Relaxed surfaces of TaAs (I41md)

Miller indices refer to the conventional cell with roughly a = 3.4 Å, c = 11.7 Å. A slab's termination, or an adsorbate's site, needn't be the most stable one. Unless it was free, the lattice is the bulk crystal's, which may come from another functional.

A (001) slab (4 As and 4 Ta atoms), relaxed in r2SCAN with the first 4 atoms held:
8
Lattice="3.4418 0 0 0 3.4418 0 0 0 24.6521" pbc="T T F"
As 0 0 6.118
Ta 1.721 1.721 7.161
As 0 1.721 9.128
Ta 1.721 0 10.096
As 1.721 1.721 12.056
Ta 0 0 13.038
As 1.721 0 15.035
Ta 0 1.721 15.778

A (001) slab with O added as an adsorbate (16 As, 1 O and 16 Ta atoms), relaxed in r2SCAN with the first 16 atoms held:
33
Lattice="6.8836 0 0 0 6.8836 0 0 0 24.6521" pbc="T T F"
As 0 0 6.118
As 3.442 0 6.118
As 0 3.442 6.118
As 3.442 3.442 6.118
Ta 1.721 1.721 7.161
Ta 5.163 1.721 7.161
Ta 1.721 5.163 7.161
Ta 5.163 5.163 7.161
As 0 1.721 9.128
As 3.442 1.721 9.128
As 0 5.163 9.128
As 3.442 5.163 9.128
Ta 1.721 0 10.096
Ta 5.163 0 10.096
Ta 1.721 3.442 10.096
Ta 5.163 3.442 10.096
As 5.163 5.163 12.047
As 1.721 1.721 12.067
As 5.163 1.721 12.064
As 1.721 5.163 12.057
Ta 0.033 0.001 13.05
Ta 3.409 0.001 13.05
Ta 0.033 3.441 13.05
Ta 3.409 3.441 13.05
As 5.163 3.45 14.925
As 5.163 6.876 14.925
As 1.721 0.13 15.175
As 1.721 3.312 15.175
Ta 0.039 5.163 15.623
Ta 3.403 5.163 15.623
Ta 3.666 1.721 16.082
Ta 6.66 1.721 16.082
O 5.163 1.721 17.347

A (001) slab with O added as an adsorbate (16 As, 1 O and 16 Ta atoms), relaxed in r2SCAN with the first 16 atoms held:
33
Lattice="6.8836 0 0 0 6.8836 0 0 0 24.6521" pbc="T T F"
As 0 0 6.118
As 3.442 0 6.118
As 0 3.442 6.118
As 3.442 3.442 6.118
Ta 1.721 1.721 7.161
Ta 5.163 1.721 7.161
Ta 1.721 5.163 7.161
Ta 5.163 5.163 7.161
As 0 1.721 9.128
As 3.442 1.721 9.128
As 0 5.163 9.128
As 3.442 5.163 9.128
Ta 1.721 0 10.096
Ta 5.163 0 10.096
Ta 1.721 3.442 10.096
Ta 5.163 3.442 10.096
As 1.704 5.163 12.047
As 5.18 5.163 12.047
As 1.737 1.721 12.073
As 5.148 1.721 12.072
Ta 3.443 3.482 13.042
Ta 3.443 6.843 13.042
Ta 0 0.016 13.056
Ta 0 3.427 13.056
As 1.714 0.047 15.068
As 5.171 0.051 15.069
As 1.716 3.395 15.068
As 5.169 3.391 15.069
Ta 3.445 5.164 15.526
Ta 6.882 5.162 15.667
Ta 0.003 1.722 15.785
Ta 3.441 1.72 16.165
O 3.45 1.72 17.901

A (001) slab (16 As and 16 Ta atoms), relaxed in r2SCAN with the first 16 atoms held:
32
Lattice="6.8836 0 0 0 6.8836 0 0 0 24.6521" pbc="T T F"
As 0 0 6.118
As 3.442 0 6.118
As 0 3.442 6.118
As 3.442 3.442 6.118
Ta 1.721 1.721 7.161
Ta 5.163 1.721 7.161
Ta 1.721 5.163 7.161
Ta 5.163 5.163 7.161
As 0 1.721 9.128
As 3.442 1.721 9.128
As 0 5.163 9.128
As 3.442 5.163 9.128
Ta 1.721 0 10.096
Ta 5.163 0 10.096
Ta 1.721 3.442 10.096
Ta 5.163 3.442 10.096
As 5.163 5.163 12.041
As 1.721 1.721 12.056
As 5.163 1.721 12.058
As 1.721 5.163 12.061
Ta 0.015 0.001 13.037
Ta 3.427 0.001 13.037
Ta 0.015 3.441 13.037
Ta 3.427 3.441 13.037
As 5.163 3.511 14.95
As 5.163 6.814 14.95
As 1.721 0.147 15.131
As 1.721 3.295 15.131
Ta 0.102 5.163 15.678
Ta 3.34 5.163 15.678
Ta 3.659 1.721 15.895
Ta 6.666 1.721 15.895
